Relaxed structures: amorphous Si63Ca37 oxynitride with 48% N

A learned potential made each cell by melting and quenching, and DFT then relaxed it at 0 K.

A cell of the glass, with its volume free (Ca16N28O30Si28), relaxed in r2SCAN+rVV10:
102
Lattice="10.9192 0 0 0 10.9192 0 0 0 10.9192" pbc="T T T"
Si 10.66 7.032 0.198
N 6.399 7.547 0.26
O 1.828 1.48 0.381
N 8.663 3.323 0.367
Si 1.398 4.741 0.619
O 4.815 5.09 0.554
Si 6.31 5.85 0.566
O 9.383 0.716 0.695
N 10.301 8.536 0.939
Ca 7.954 9.833 0.966
N 4.398 1.791 1.166
N 0.627 6.071 1.287
Ca 4.234 8.366 1.362
Si 5.944 1.296 1.511
Si 2.846 2.053 1.649
N 2.453 3.846 1.657
O 2.555 9.768 1.736
Si 3.804 4.911 1.832
Si 8.11 3.73 1.879
N 6.996 5.153 2.052
O 6.159 10.762 2.236
Ca 10.734 1.64 2.315
N 6.87 2.568 2.349
O 3.577 6.403 2.389
Ca 9.147 6.373 2.592
Si 10.332 9.041 2.558
N 9.461 4.088 2.761
N 2.213 1.334 3.025
O 0.372 10.326 2.992
O 4.53 4.114 3.073
O 8.828 9.484 3.115
Si 2.119 10.523 3.143
Si 6.151 3.902 3.167
Ca 1.616 6.703 3.505
O 10.643 7.853 3.656
O 4.932 8.394 4.224
Ca 6.742 9.754 4.167
Si 10.135 3.963 4.262
N 10.662 2.382 4.495
Ca 2.221 3.146 4.526
O 0.532 4.931 4.515
N 2.593 9.795 4.612
Ca 5.106 6.225 4.696
N 6.395 4.066 4.765
O 2.939 6.254 5.342
Si 4.079 9.322 5.308
Ca 10.023 9.292 5.367
O 9.135 4.558 5.471
N 7.294 6.443 5.823
Si 7.472 4.737 5.864
N 5.253 10.412 5.959
Si 10.725 1.924 6.078
O 10.817 0.325 6.268
O 2.991 1.492 6.407
Ca 5.394 2.245 6.376
N 7.77 9.173 6.588
Si 2.657 7.042 6.685
O 0.995 3.002 6.753
Ca 0.009 5.186 6.805
O 1.034 7.436 6.764
O 3.685 3.83 6.866
N 3.562 8.453 6.894
Ca 1.949 10.521 6.896
O 9.459 2.339 6.991
Si 7.928 7.498 6.958
O 9.649 7.317 7.172
Si 6.311 9.915 7.192
N 7.135 3.825 7.263
Si 2.58 2.739 7.358
O 6.834 0.425 7.862
Si 8.487 3.205 7.98
O 2.676 6.073 8.03
Si 0.035 7.872 8.044
O 0.103 9.437 8.235
Ca 9.311 10.902 8.272
N 7.504 7.055 8.578
Si 3.916 8.894 8.617
N 5.622 9.094 8.622
O 5.349 2.248 8.816
N 9.278 4.538 8.775
O 3.043 10.27 8.883
N 2.506 2.683 9.025
Ca 4.496 4.376 9.019
N 8.273 1.971 9.143
Si 6.666 1.413 9.171
O 0.235 1.073 9.339
Si 8.154 5.761 9.409
Si 2.293 6.7 9.537
N 0.567 7.108 9.5
Si 6.838 8.283 9.621
O 8.006 9.407 9.751
Si 1.156 2.242 9.927
N 3.368 7.901 9.89
Ca 3.884 1.051 9.971
O 6.824 5.063 10.113
O 2.474 5.348 10.419
Si 9.773 4.31 10.452
Ca 1.135 10.001 10.524
N 0.394 3.647 10.662
Si 8.412 1.725 10.831
N 9.272 5.981 10.804
N 6.776 1.067 10.879

A cell of the glass, with its volume free (Ca16N26O29Si26), relaxed in r2SCAN+rVV10:
97
Lattice="10.7549 0 0 0 10.7549 0 0 0 10.7549" pbc="T T T"
N 4.133 9.088 0.104
N 6.917 9.643 0.05
Si 9.769 7.27 0.412
N 8.693 0.422 0.531
Si 6.856 0.547 0.528
Si 8.622 9.422 0.456
O 6.084 7.268 0.805
Si 1.842 0.957 0.916
O 0.432 6.662 0.884
Ca 0.869 4.186 1.029
N 0.413 1.754 1.213
O 3.243 1.801 1.209
N 6.31 3.568 1.261
N 3.927 5.783 1.35
N 1.957 10.036 1.526
N 8.871 8.179 1.592
Si 9.627 1.326 1.669
Ca 7.763 5.432 1.743
Ca 2.123 7.574 2.018
N 6.385 0.792 2.124
Si 5.082 6.823 2.064
N 8.641 2.635 2.334
Ca 4.208 10.574 2.299
Si 6.853 2.43 2.433
Ca 4.175 3.523 2.575
N 4.537 8.252 2.812
O 9.668 0.265 3.042
Ca 7.168 8.994 2.98
O 6.126 6.08 3.064
N 0.186 3.943 3.495
O 2.326 2.055 3.587
Ca 1.291 0.009 3.747
Si 9.372 3.394 3.713
O 6.11 2.874 3.818
O 2.737 4.64 4.063
O 1.515 7.079 4.099
Si 1.587 3.344 4.228
O 8.491 4.675 4.21
Si 4.526 8.323 4.511
Si 9.162 0.452 4.601
O 9.281 2.095 4.845
Si 2.513 6.058 4.882
N 3.511 9.696 4.917
O 7.571 10.736 4.873
O 3.956 6.818 5.016
N 6.151 8.414 5.067
Ca 6.752 6.018 5.174
Ca 10.333 5.726 5.321
O 9.206 7.62 5.47
N 10.237 10.335 5.564
Ca 6.269 1.919 5.744
N 1.45 3.15 5.873
Si 6.808 9.596 6.03
O 3.84 1.497 6.088
O 1.769 5.991 6.337
Si 9.505 8.96 6.325
Si 3.901 10.603 6.29
Ca 1.997 8.304 6.427
O 5.567 10.563 6.659
Si 2.81 2.676 6.76
Ca 10.574 1.921 6.875
N 8.039 9.342 7.156
O 8.374 1.986 7.344
O 6.496 3.572 7.26
N 3.826 3.848 7.386
N 5.788 6.046 7.428
O 3.914 8.21 7.372
O 2.656 10.412 7.406
O 10.648 8.402 7.513
N 9.094 4.83 7.662
Si 5.246 4.519 7.814
Si 8.043 3.495 7.867
N 1.936 2.146 8.129
Si 4.783 7.185 8.172
Ca 1.686 4.723 8.299
Ca 7.945 7.12 8.337
Si 1.806 0.574 8.512
O 0.222 10.73 8.52
Ca 8.018 0.339 8.765
Si 0.136 9.126 8.987
O 5.928 7.993 9.064
O 3.817 6.358 9.29
Si 9.3 4.759 9.457
N 8.01 3.567 9.596
O 1.572 8.681 9.636
O 5.32 4.273 9.65
Ca 3.824 2.235 9.782
O 0.022 4.219 9.755
N 6.232 1.545 10.038
N 9.627 8.72 9.986
N 2.356 0.391 10.059
O 2.756 4.198 10.342
Si 6.572 3.188 10.412
N 8.828 6.094 10.374
Si 3.938 5.271 10.51
Si 5.645 8.534 10.578
Si 2.59 9.577 10.675

A cell of the glass, with its volume free (Ca16N28O30Si28), relaxed in r2SCAN+rVV10:
102
Lattice="10.9563 0 0 0 10.9563 0 0 0 10.9563" pbc="T T T"
N 2.934 4.071 0.007
Si 5.106 9.67 0.109
N 1.029 9.837 0.142
N 4.819 7.95 0.187
O 7.061 6.335 0.317
O 0.222 2.957 0.41
Ca 4.6 1.799 0.476
Ca 1.373 6.012 0.528
O 6.988 1.016 0.55
O 10.163 5.421 0.606
Ca 9.268 1.59 1.048
N 2.38 1.25 1.082
Ca 9.115 7.566 1.062
Si 1.248 9.045 1.542
Si 3.401 4.301 1.631
Si 4.018 7.459 1.626
Si 1.208 2.298 1.67
O 0.396 7.688 1.745
N 5.552 10.123 1.841
Si 7.057 0.031 1.919
N 3.461 5.962 1.881
O 2.867 8.641 1.951
N 8.446 10.048 1.976
N 4.824 3.469 2.115
Ca 6.634 5.147 2.398
O 8.112 3.435 2.488
N 1.918 3.696 2.489
N 10.948 1.589 2.619
O 5.248 7.578 2.832
O 0.89 9.894 3.013
Ca 3.077 0.007 3.187
O 7.037 1.117 3.174
Si 5.544 9.132 3.283
Ca 10.166 3.875 3.368
N 9 7.805 3.592
Si 8.573 9.462 3.575
Si 0.085 0.288 3.662
Si 7.64 2.557 3.78
Si 4.76 3.006 3.779
Ca 0.341 7.729 4.011
O 4.337 1.477 4.107
Si 2.171 4.238 4.125
O 6.94 9.436 4.124
O 4.381 9.48 4.332
N 1.767 5.904 4.412
N 9.618 10.641 4.517
N 6.276 3.259 4.595
N 3.769 4.124 4.599
N 7.306 5.691 4.712
Ca 4.051 6.47 4.717
O 1.272 0.756 4.777
N 8.976 2.471 4.784
Si 8.662 6.677 4.878
N 10.031 5.67 5.086
N 0.978 3.574 5.298
Ca 5.755 0.033 5.438
Si 0.638 5.362 5.555
Si 9.263 1.057 5.658
Si 6.76 4.491 5.762
Si 1.034 1.891 6.005
O 8.494 7.599 6.234
O 7.799 0.808 6.441
O 5.508 5.38 6.641
Ca 4.021 3.248 6.711
N 10.528 1.433 6.777
O 5.393 1.577 7
O 2.316 1.872 7
Ca 9.687 3.8 6.99
N 0.946 5.961 7.103
N 7.347 3.579 7.157
Si 6.936 1.915 7.335
O 3.664 6.832 7.44
O 5.52 9.81 7.417
O 10.776 8.497 7.547
Si 9.09 8.148 7.612
Si 5.186 6.359 7.942
Si 2.324 6.097 8.115
Ca 3.855 0.273 8.222
N 8.28 9.432 8.196
Si 0.185 7.003 8.283
O 2.919 4.546 8.367
Si 6.624 9.186 8.422
O 9.52 6.787 8.578
N 6.215 7.501 8.677
Ca 10.657 10.572 8.801
O 7.151 1.517 8.929
O 10.615 4.12 9.12
Ca 1.454 2.797 9.249
O 1.749 0.645 9.328
O 4.737 2.898 9.342
N 1.498 6.9 9.346
Ca 6.969 3.891 9.542
N 5.079 5.535 9.492
Si 3.951 4.27 9.697
Si 7.536 0.323 10.022
N 6.484 9.919 10.026
O 9.116 0.326 10.186
Si 5.885 6.885 10.305
N 3.869 10.617 10.501
Si 10.074 4.087 10.649
O 8.656 3.366 10.718
Si 2.214 0.043 10.8

A cell of the glass, with its volume free (Ca16N28O30Si28), relaxed in r2SCAN+rVV10:
102
Lattice="10.9382 0 0 0 10.9382 0 0 0 10.9382" pbc="T T T"
O 5.904 3.075 0.003
Si 4.521 2.124 0.053
N 6.953 9.174 0.089
N 5.06 0.414 0.165
Ca 2.229 4.801 0.286
O 10.467 5.156 0.479
Si 3.679 10.326 0.497
Ca 10.529 8.026 0.56
N 8.435 7.051 0.817
Si 8.883 5.45 0.911
N 3.865 8.759 1.146
Si 2.535 7.768 1.224
N 3.531 2.745 1.291
O 10.262 10.275 1.37
Ca 10.206 3.068 1.453
Ca 7.875 10.712 1.584
O 0.973 1.441 1.683
O 3.029 6.311 1.78
O 3.094 0.102 1.9
Ca 6.141 7.784 1.988
O 5.343 5.314 2.143
Si 2.665 1.67 2.208
O 1.254 8.279 2.21
O 8.658 4.607 2.31
Si 0.035 0.283 2.462
Ca 6.556 3.632 2.623
O 9.774 1.311 3.031
Si 4.077 5.779 2.957
O 6.125 9.913 3.002
N 7.116 1.444 3.539
Ca 3.939 9.621 3.517
N 2.604 1.874 3.848
Si 0.774 8.683 3.765
N 0.787 10.498 3.799
N 2.995 5.196 4.119
N 4.713 7.13 4.05
Si 8.622 1.165 4.231
N 10.225 8.104 4.209
Si 6.567 10.882 4.222
Ca 9.019 5.759 4.276
N 7.549 7.652 4.323
Si 1.716 0.793 4.743
O 6.595 5.098 4.664
N 2.144 8.077 4.673
N 8.339 10.436 4.739
O 10.676 4.326 4.809
Si 3.212 6.666 4.946
Si 6.253 6.716 4.859
Si 8.791 8.658 4.919
O 8.995 2.272 5.388
Ca 3.446 3.393 5.402
N 2.723 10.639 5.557
N 5.586 10.915 5.56
Si 10.437 3.042 5.742
N 0.726 1.761 5.829
Si 2.362 9.036 6.093
Si 4.239 10.628 6.477
Ca 0.906 5.612 6.618
N 3.258 6.451 6.613
N 6.11 7.075 6.587
Ca 6.856 3.95 6.737
O 8.403 5.667 6.795
N 8.831 8.428 6.763
N 3.912 8.969 6.853
O 1.136 8.912 7.103
Ca 7.423 10.535 7.138
Ca 10.756 10.677 7.068
O 4.764 3.534 7.248
Si 7.712 7.083 7.241
Si 4.537 7.418 7.176
N 10.645 3.513 7.369
Si 1.026 2.457 7.491
O 2.291 3.567 7.542
O 3.885 0.649 7.7
O 10.732 6.698 8.229
O 9.152 0.557 8.304
Si 9.72 7.975 8.33
N 1.269 1.14 8.46
Si 3.727 3.646 8.492
N 7.737 2.864 8.728
O 6.025 10.22 8.651
Ca 9.455 4.848 8.818
O 4.643 7.35 8.802
O 6.284 4.998 8.938
N 8.134 7.345 8.928
Si 2.866 0.824 8.977
Ca 2.289 8.313 8.986
O 10.393 9.077 9.313
Si 8.585 1.584 9.427
N 3.605 2.288 9.547
N 3.737 4.983 9.562
Si 5.082 5.971 9.59
Si 6.915 3.767 9.855
N 2.631 10.471 10.091
Ca 0.179 0.18 10.248
Si 6.317 10.515 10.178
O 7.572 0.697 10.417
O 9.757 2.01 10.5
Si 7.41 7.636 10.495
O 6.009 6.679 10.746
O 8.05 4.502 10.781
O 1.695 7.318 10.852

A cell of the glass, with its volume free (Ca16N26O29Si26), relaxed in r2SCAN+rVV10:
97
Lattice="10.8734 0 0 0 10.8734 0 0 0 10.8734" pbc="T T T"
O 5.143 3.563 0.014
N 10.625 5.521 0.162
N 9.512 2.86 0.279
Ca 1.143 3.387 0.537
N 3.595 1.334 0.702
O 1.2 10.55 0.654
O 7.425 0.577 0.768
Si 8.563 10.364 1.148
O 1.495 7.418 1.157
Si 4.285 2.745 1.28
Si 2.245 0.629 1.495
N 3.377 4.236 1.531
Si 0.415 6.263 1.484
O 6.095 6.881 1.599
O 7.77 8.959 1.611
Ca 6.645 4.714 1.807
O 5.169 9.296 1.995
Ca 3.598 7.236 2.066
N 1.262 1.757 2.246
Si 6.471 8.285 2.279
O 5.436 2.638 2.421
O 2.739 10.229 2.437
O 9.527 10.672 2.391
Ca 9.385 2.107 2.568
O 10.237 6.926 2.637
Ca 0.461 9.209 2.573
N 1.093 5.171 2.761
O 8.413 4.227 2.937
Si 2.681 4.584 3.119
Si 4.138 9.928 3.271
N 7.496 1.393 3.757
Si 5.812 1.634 3.755
Si 1.278 2.144 3.855
O 3.696 5.59 3.858
Si 0.167 6.144 3.903
O 6.705 8.215 3.876
N 4.727 0.387 4.009
O 3.807 8.532 3.951
O 2.558 3.237 4.1
O 10.751 2.708 4.363
Si 8.458 4.721 4.441
Ca 8.3 10.121 4.429
O 7.236 5.776 4.71
N 1.11 7.185 4.741
O 9.912 5.381 4.848
O 1.71 0.885 4.866
N 10.566 9.691 4.873
N 5.759 2.586 5.219
Si 7.408 2.082 5.343
Si 6.76 7.295 5.282
O 8.305 3.52 5.568
Ca 5.042 4.719 5.648
Si 0.44 8.371 5.696
Si 0.727 10.731 5.739
Ca 3.218 7.498 5.774
Ca 3.636 1.76 5.899
O 5.375 6.924 5.99
N 7.768 8.217 6.193
N 7.901 0.84 6.361
Ca 10.471 3.565 6.425
N 1.673 9.391 6.415
N 10.801 0.887 6.91
O 10.402 7.649 6.876
Si 9.154 0.548 7.405
O 4.065 3.714 7.418
Si 8.923 8.188 7.371
N 1.542 3.082 7.462
Ca 6.368 10.187 7.64
N 2.642 0.498 7.899
N 2.505 6.002 7.879
Si 1.241 1.488 7.97
N 8.896 9.848 7.974
Si 2.635 4.259 8.082
Si 2.28 9.664 8.059
N 3.635 8.594 8.403
O 8.849 1.564 8.723
Si 3.48 6.991 8.846
O 9.902 3.922 8.97
N 8.829 7.518 8.972
O 5.788 0.895 9.108
N 0.982 9.35 9.115
Ca 3.929 1.974 9.164
Ca 0.31 7.058 9.153
Si 8.588 9.141 9.506
N 0.489 1.339 9.576
Si 9.981 2.336 9.621
N 2.682 3.963 9.776
O 6.96 9.172 9.808
Ca 6.768 6.861 10.066
Si 0.33 10.463 10.146
Ca 7.149 2.263 10.162
N 4.295 6.308 10.202
Si 9.384 4.497 10.558
O 7.806 4.903 10.65
Si 3.815 4.744 10.685
N 9.574 9.944 10.673
Ca 5.468 10.471 10.866

A cell of the glass, with its volume free (Ca16N28O30Si28), relaxed in r2SCAN+rVV10:
102
Lattice="11.005 0 0 0 11.005 0 0 0 11.005" pbc="T T T"
Ca 0.777 4.019 0.53
N 8.59 1.199 0.596
O 3.286 4.033 0.609
Ca 5.347 10.452 0.58
O 10.734 10.498 0.773
N 3.949 1.252 0.889
O 5.337 5.509 0.957
N 7.004 3.082 1.051
Ca 2.081 0.036 1.331
N 2.962 6.783 1.37
O 7.981 7.823 1.494
Si 3.863 5.322 1.607
Si 8.512 2.442 1.758
N 9.702 3.633 1.806
Ca 7.433 5.342 1.805
N 0.176 8.148 2.053
Ca 4.941 2.785 2.234
Si 1.96 7.842 2.24
Si 10.595 9.768 2.263
O 6.775 10.382 2.425
Si 7.667 8.907 2.648
O 2.803 9.103 2.822
O 9.108 9.738 2.904
N 1.253 4.003 2.977
Si 10.597 4.038 3.21
N 3.975 4.94 3.238
O 0.466 10.711 3.237
N 8.195 1.691 3.314
O 10.075 5.735 3.341
Si 10.921 7.105 3.494
Si 6.927 0.553 3.621
O 1.556 6.936 3.607
O 5.547 1.354 3.773
Si 2.605 4.187 3.977
O 7.411 4.312 3.983
N 6.888 8.258 3.977
Ca 4.573 7.299 4.088
Si 8.351 3.05 4.435
O 3.329 2.857 4.623
N 10.003 3.247 4.606
O 10.4 7.955 4.739
Ca 9.96 0.565 4.751
Ca 1.444 9.174 4.766
Ca 8.249 6.392 5.064
N 7.243 10.85 5.209
Ca 4.026 0.937 5.343
Ca 5.513 3.765 5.361
O 2.171 5.034 5.395
Si 6.801 9.132 5.452
O 5.842 6.1 5.562
O 7.587 2.45 5.773
O 5.144 9.218 5.895
N 3.002 7.62 6.012
O 0.081 10.407 6.323
N 2.703 10.398 6.263
Ca 0.165 4.189 6.41
Si 7.119 1.044 6.515
Si 2.71 6.066 6.543
N 7.818 8.335 6.538
O 9.691 5.863 6.657
Si 3.656 9.045 6.694
Ca 10.139 8.039 7.038
Si 1.372 0.003 7.12
N 5.56 1.434 7.103
Si 5.59 5.899 7.134
O 4.022 5.349 7.258
O 1.221 1.659 7.472
O 9.746 3.119 7.604
O 6.452 4.635 7.647
O 1.532 5.798 7.696
N 8.214 0.694 7.787
Si 7.32 8.007 8.098
Ca 8.633 4.984 8.34
N 5.807 7.111 8.274
N 3.658 9.027 8.425
Si 9.167 1.979 8.513
Si 5.367 1.719 8.726
N 6.506 9.422 8.705
O 1.008 8.085 8.786
N 1.448 10.703 8.819
O 8.518 7.28 8.933
Si 5.128 8.481 9.131
Si 7.543 10.677 9.086
Si 1.012 1.341 9.165
Si 1.375 6.506 9.172
Si 2.138 9.279 9.316
N 4.358 2.778 9.437
O 8.088 2.872 9.481
N 10.345 1.307 9.552
Ca 4.831 5.035 9.723
O 2.909 6.545 9.803
N 6.411 0.883 9.854
N 8.784 10.035 10.003
O 0.247 5.858 10.096
N 1.748 2.176 10.397
Si 9.665 0.239 10.733
Si 7.356 2.076 10.749
Si 3.381 2.399 10.803
Ca 9.595 7.985 10.773
N 4.968 8.21 10.769
Si 3.396 7.714 11.003
N 2.33 9.036 10.968
